Relaxed structures from a DFT study of these cases:
- Sb in place of one W atom 3.1 Å below the Si-terminated tetragonal WSi2(112) surface
- Sb in place of one W atom 5.1 Å below the Si-terminated tetragonal WSi2(112) surface

They can include metastable forms, forms that only their symmetry keeps from distorting, and reference structures, such as a clean host or a free molecule. Many lattices were held, and may come from another functional. Learned potentials proposed many of the starting structures, and made any amorphous part.

A slab (1 Sb, 48 Si and 19 W atoms), relaxed in rev-vdW-DF2 with the first 20 atoms held:
68
Lattice="9.1245 0 0 -4.5622 9.0855 0 0 0 24" pbc="T T F"
Si 2.281 3.577 5.5
Si 6.843 3.577 5.5
Si -2.281 8.12 5.5
Si 2.281 8.12 5.5
Si 0 2.423 6.17
Si 4.562 2.423 6.17
Si 0 6.966 6.17
Si 4.562 6.966 6.17
W 2.281 1.302 6.821
W 6.843 1.302 6.821
W -2.281 5.844 6.821
W 2.281 5.844 6.821
Si 0 0.18 7.473
Si 4.562 0.18 7.473
Si 0 4.723 7.473
Si 4.562 4.723 7.473
Si 2.281 3.569 8.143
Si 6.843 3.569 8.143
Si -2.281 8.111 8.143
Si 2.281 8.111 8.143
W -0.006 2.437 8.818
W 4.568 2.437 8.821
W 0.003 6.986 8.812
W 4.559 6.982 8.818
Si 2.281 1.304 9.419
Si 6.84 1.298 9.42
Si 2.279 5.842 9.435
Si -2.28 5.85 9.415
Si 0.004 0.154 10.107
Si 4.56 0.159 10.111
Si 0.004 4.698 10.101
Si 4.557 4.697 10.11
W 2.284 3.563 10.767
W 6.831 3.573 10.78
W -2.281 8.122 10.768
W 2.282 8.096 10.794
Si 0.008 2.433 11.436
Si 0 6.981 11.439
Si 4.57 6.977 11.436
Si 4.547 2.446 11.463
Si 2.292 1.332 12.134
Si 6.83 1.302 12.098
Si 2.271 5.793 12.134
Si -2.272 5.853 12.088
W 0.002 0.159 12.735
W -0.022 4.687 12.706
W 4.571 0.149 12.75
W 4.554 4.723 12.766
Si 2.33 8.133 13.312
Si 6.831 3.538 13.367
Si -2.256 8.113 13.368
Si 2.264 3.667 13.456
Si -0.026 2.402 14.117
Si 0.02 6.934 14.13
Si 4.633 6.989 14.132
Si 4.532 2.5 14.222
W -2.217 5.807 14.639
W 6.839 1.24 14.662
W 2.265 1.31 14.689
Si -0.082 4.647 15.314
Si -0.055 0.162 15.397
Si 4.551 0.322 15.383
Si 4.735 4.722 15.396
Si 1.852 7.617 15.567
Si -2.47 8.029 15.84
Si 6.81 3.447 15.893
Si 1.861 3.482 16.041
Sb 3.038 5.639 17.126

A slab (1 Sb, 48 Si and 19 W atoms), relaxed in rev-vdW-DF2 with the first 20 atoms held:
68
Lattice="9.1245 0 0 -4.5622 9.0855 0 0 0 24" pbc="T T F"
Si 2.281 3.577 5.5
Si 6.843 3.577 5.5
Si -2.281 8.12 5.5
Si 2.281 8.12 5.5
Si 0 2.423 6.17
Si 4.562 2.423 6.17
Si 0 6.966 6.17
Si 4.562 6.966 6.17
W 2.281 1.302 6.821
W 6.843 1.302 6.821
W -2.281 5.844 6.821
W 2.281 5.844 6.821
Si 0 0.18 7.473
Si 4.562 0.18 7.473
Si 0 4.723 7.473
Si 4.562 4.723 7.473
Si 2.281 3.569 8.143
Si 6.843 3.569 8.143
Si -2.281 8.111 8.143
Si 2.281 8.111 8.143
W -0.007 2.437 8.823
W 4.571 2.437 8.825
W 0.002 6.984 8.816
W 4.557 6.986 8.821
Si 2.278 1.302 9.415
Si 6.844 1.301 9.425
Si -2.283 5.848 9.417
Si 2.279 5.846 9.437
Si 0 0.158 10.106
Si 4.562 0.151 10.11
Si 0.005 4.697 10.105
Si 4.558 4.703 10.116
W 2.28 3.562 10.757
W 6.844 3.58 10.8
W -2.274 8.119 10.779
W 2.272 8.101 10.805
Si 4.549 2.436 11.425
Si -0.011 6.979 11.424
Si 4.563 6.988 11.445
Si 0.003 2.446 11.455
Si 2.263 1.306 12.091
Si 6.862 1.309 12.118
Si -2.289 5.849 12.109
Si 2.283 5.796 12.144
W -0.014 0.154 12.722
W 0.014 4.721 12.75
W 4.568 0.166 12.778
W 4.553 4.703 12.752
Si 2.244 8.121 13.326
Si 6.845 3.548 13.403
Si 2.301 3.576 13.362
Si -2.314 8.106 13.391
Si 4.565 2.443 14.071
Si -0.056 6.963 14.053
Si 4.612 6.974 14.087
Si 0.096 2.551 14.265
W 2.326 1.246 14.626
W 6.863 1.26 14.67
W -2.304 5.779 14.693
Si 0.071 0.375 15.354
Si 4.531 4.654 15.388
Si 0.084 4.814 15.368
Si 4.65 0.185 15.461
Si 2.838 7.761 15.571
Si 7.168 3.464 15.903
Si -1.934 7.969 15.881
Si 3.77 2.433 16.406
Sb 2.279 5.483 16.823

A slab (1 Sb, 48 Si and 19 W atoms), relaxed in rev-vdW-DF2 with the first 20 atoms held:
68
Lattice="9.1245 0 0 -4.5622 9.0855 0 0 0 24" pbc="T T F"
Si 2.281 3.577 5.5
Si 6.843 3.577 5.5
Si -2.281 8.12 5.5
Si 2.281 8.12 5.5
Si 0 2.423 6.17
Si 4.562 2.423 6.17
Si 0 6.966 6.17
Si 4.562 6.966 6.17
W 2.281 1.302 6.821
W 6.843 1.302 6.821
W -2.281 5.844 6.821
W 2.281 5.844 6.821
Si 0 0.18 7.473
Si 4.562 0.18 7.473
Si 0 4.723 7.473
Si 4.562 4.723 7.473
Si 2.281 3.569 8.143
Si 6.843 3.569 8.143
Si -2.281 8.111 8.143
Si 2.281 8.111 8.143
W -0.008 2.436 8.823
W 4.572 2.437 8.818
W 0.001 6.982 8.815
W 4.562 6.983 8.813
Si 2.281 1.303 9.415
Si 6.842 1.298 9.422
Si -2.281 5.848 9.416
Si 2.28 5.845 9.434
Si 0.002 0.151 10.109
Si 4.559 0.152 10.104
Si 0.008 4.698 10.109
Si 4.556 4.701 10.106
W 2.282 3.564 10.754
W 6.846 3.572 10.796
W -2.286 8.119 10.767
W 2.287 8.103 10.803
Si 4.547 2.439 11.447
Si 0.005 6.98 11.435
Si 4.555 6.981 11.437
Si 0.015 2.44 11.456
Si 2.285 1.324 12.103
Si 6.834 1.291 12.084
Si 2.283 5.817 12.136
Si -2.278 5.853 12.098
W 4.575 0.147 12.733
W 0.004 4.711 12.731
W 4.561 4.707 12.723
W -0.017 0.146 12.787
Si 2.285 3.644 13.417
Si 6.85 3.572 13.365
Si -2.278 8.1 13.356
Si 2.281 8.147 13.422
Si 4.622 6.943 14.11
Si -0.028 6.961 14.135
Si 0.024 2.442 14.187
Si 4.546 2.44 14.159
W 2.3 1.266 14.629
W 6.829 1.326 14.684
W -2.279 5.802 14.679
Si 0.164 4.735 15.338
Si 4.338 4.774 15.317
Si 0.098 0.179 15.409
Si 4.617 0.196 15.363
Si 6.812 3.546 15.825
Sb 2.336 6.847 15.93
Si -2.018 8.041 15.863
Si 2.269 3.353 15.988
Si 7.442 0.186 16.948

A slab (1 Sb, 48 Si and 19 W atoms), relaxed in rev-vdW-DF2 with the first 20 atoms held:
68
Lattice="9.1245 0 0 -4.5622 9.0855 0 0 0 24" pbc="T T F"
Si 2.281 3.577 5.5
Si 6.843 3.577 5.5
Si -2.281 8.12 5.5
Si 2.281 8.12 5.5
Si 0 2.423 6.17
Si 4.562 2.423 6.17
Si 0 6.966 6.17
Si 4.562 6.966 6.17
W 2.281 1.302 6.821
W 6.843 1.302 6.821
W -2.281 5.844 6.821
W 2.281 5.844 6.821
Si 0 0.18 7.473
Si 4.562 0.18 7.473
Si 0 4.723 7.473
Si 4.562 4.723 7.473
Si 2.281 3.569 8.143
Si 6.843 3.569 8.143
Si -2.281 8.111 8.143
Si 2.281 8.111 8.143
W 0 2.427 8.8
W -0.001 6.975 8.846
W 4.562 6.984 8.824
W 4.562 2.45 8.863
Si 2.278 1.3 9.423
Si 6.845 1.301 9.423
Si -2.286 5.84 9.411
Si 2.285 5.841 9.412
Si 0 0.159 10.108
Si 4.563 0.168 10.127
Si 0.001 4.661 10.09
Si 4.563 4.717 10.122
W 2.275 3.571 10.79
W 6.85 3.573 10.791
W -2.295 8.107 10.784
W 2.294 8.109 10.785
Si 0.001 2.424 11.375
Si -0.001 7.067 11.434
Si 4.562 2.431 11.503
Si 4.562 7.017 11.455
Si 2.288 1.29 12.116
Si 6.839 1.29 12.117
Si -2.376 5.859 12.076
Si 2.376 5.859 12.078
W 4.562 4.736 12.738
W 4.566 0.132 12.757
W 0.002 0.218 12.754
Sb 0 4.845 13.187
Si 2.533 3.491 13.362
Si 6.592 3.492 13.364
Si -2.241 8.098 13.411
Si 2.245 8.098 13.408
Si 4.567 6.994 14.194
Si -0.001 2.279 14.368
Si 4.563 2.555 14.584
Si 0.001 7.159 14.632
W 2.295 1.267 14.685
W 6.833 1.265 14.693
W -2.297 5.834 14.664
W 2.3 5.838 14.672
Si 0.013 0.095 15.377
Si 4.561 0.257 15.439
Si 4.564 4.796 15.449
Si -1.771 3.531 15.777
Si 1.769 3.527 15.776
Si -2.353 8.038 16.018
Si 2.399 8.041 15.995
Si 0.005 5.153 16.377

A slab (1 Sb, 48 Si and 19 W atoms), relaxed in rev-vdW-DF2 with the first 20 atoms held:
68
Lattice="9.1245 0 0 -4.5622 9.0855 0 0 0 24" pbc="T T F"
Si 2.281 3.577 5.5
Si 6.843 3.577 5.5
Si -2.281 8.12 5.5
Si 2.281 8.12 5.5
Si 0 2.423 6.17
Si 4.562 2.423 6.17
Si 0 6.966 6.17
Si 4.562 6.966 6.17
W 2.281 1.302 6.821
W 6.843 1.302 6.821
W -2.281 5.844 6.821
W 2.281 5.844 6.821
Si 0 0.18 7.473
Si 4.562 0.18 7.473
Si 0 4.723 7.473
Si 4.562 4.723 7.473
Si 2.281 3.569 8.143
Si 6.843 3.569 8.143
Si -2.281 8.111 8.143
Si 2.281 8.111 8.143
W 0.001 2.434 8.796
W 4.562 2.443 8.834
W -0.001 6.982 8.808
W 4.561 6.984 8.805
Si 2.271 1.297 9.42
Si 6.853 1.297 9.415
Si -2.285 5.838 9.409
Si 2.281 5.834 9.41
Si 4.566 0.142 10.109
Si 0.006 0.169 10.122
Si 4.558 4.715 10.127
Si 0 4.706 10.203
W 2.269 3.563 10.777
W 6.852 3.564 10.761
W -2.278 8.102 10.762
W 2.284 8.099 10.758
Si -0.002 6.972 11.442
Si -0.01 2.492 11.465
Si 4.541 2.455 11.471
Si 4.566 6.97 11.456
Si 2.294 1.298 12.097
Si 6.84 1.291 12.078
Si -2.235 5.813 12.094
Si 2.246 5.806 12.11
W 4.565 0.141 12.713
W -0.006 0.181 12.726
W 4.562 4.717 12.727
Si 6.842 3.63 13.291
Si 1.935 3.657 13.343
Si 2.269 8.071 13.338
Si -2.273 8.071 13.368
Si 4.608 2.428 14.147
Si 0 6.927 14.143
Si 0.053 2.32 14.209
Si 4.571 6.991 14.182
W 2.321 1.219 14.634
W 6.849 1.235 14.624
W -2.319 5.817 14.661
W 2.308 5.814 14.668
Si 0.092 0.144 15.346
Si 4.646 0.134 15.297
Si 4.645 4.805 15.353
Si 2.775 3.415 15.695
Si 7.324 3.457 15.653
Si 2.511 8.052 15.843
Si -1.914 8.091 15.957
Sb 0.074 5.102 16.447
Si -2.21 6.283 17.372

A slab (1 Sb, 48 Si and 19 W atoms), relaxed in rev-vdW-DF2 with the first 20 atoms held:
68
Lattice="9.1245 0 0 -4.5622 9.0855 0 0 0 24" pbc="T T F"
Si 2.281 3.577 5.5
Si 6.843 3.577 5.5
Si -2.281 8.12 5.5
Si 2.281 8.12 5.5
Si 0 2.423 6.17
Si 4.562 2.423 6.17
Si 0 6.966 6.17
Si 4.562 6.966 6.17
W 2.281 1.302 6.821
W 6.843 1.302 6.821
W -2.281 5.844 6.821
W 2.281 5.844 6.821
Si 0 0.18 7.473
Si 4.562 0.18 7.473
Si 0 4.723 7.473
Si 4.562 4.723 7.473
Si 2.281 3.569 8.143
Si 6.843 3.569 8.143
Si -2.281 8.111 8.143
Si 2.281 8.111 8.143
W 0.001 2.432 8.859
W 4.559 2.432 8.858
W -0.002 6.987 8.856
W 4.564 6.987 8.855
Si 2.282 5.78 9.336
Si 2.278 1.332 9.422
Si 6.843 1.403 9.366
Si -2.283 5.836 9.449
Si 0.142 0.183 10.115
Si 4.414 0.185 10.113
Si 0.005 4.709 10.146
Si 4.555 4.71 10.145
W 2.282 3.594 10.79
W 6.84 3.562 10.821
W -2.281 8.115 10.802
Sb 2.273 8.183 10.985
Si -0.001 2.447 11.513
Si 4.562 2.449 11.516
Si -0.149 6.955 11.534
Si 4.707 6.958 11.533
Si 2.282 1.297 12.136
Si -2.282 5.811 12.166
Si 6.841 1.459 12.328
Si 2.281 5.74 12.264
W -0.028 0.15 12.762
W 4.589 0.15 12.762
W -0.004 4.705 12.771
W 4.565 4.708 12.772
Si 2.279 3.533 13.434
Si -2.285 8.091 13.432
Si 6.84 3.609 13.5
Si 2.281 8.14 13.738
Si 0.003 2.497 14.372
Si 4.559 2.499 14.373
Si -0.01 7.022 14.38
Si 4.567 7.025 14.391
W 2.279 1.26 14.678
W -2.283 5.834 14.724
W 2.277 5.809 14.746
W 6.839 1.327 14.783
Si -0.024 0.193 15.439
Si 4.564 0.192 15.433
Si 0.006 4.734 15.431
Si 4.56 4.736 15.43
Si 2.307 3.484 15.976
Si -2.336 8.062 16.009
Si 6.878 3.539 16.069
Si 2.196 8.045 16.217
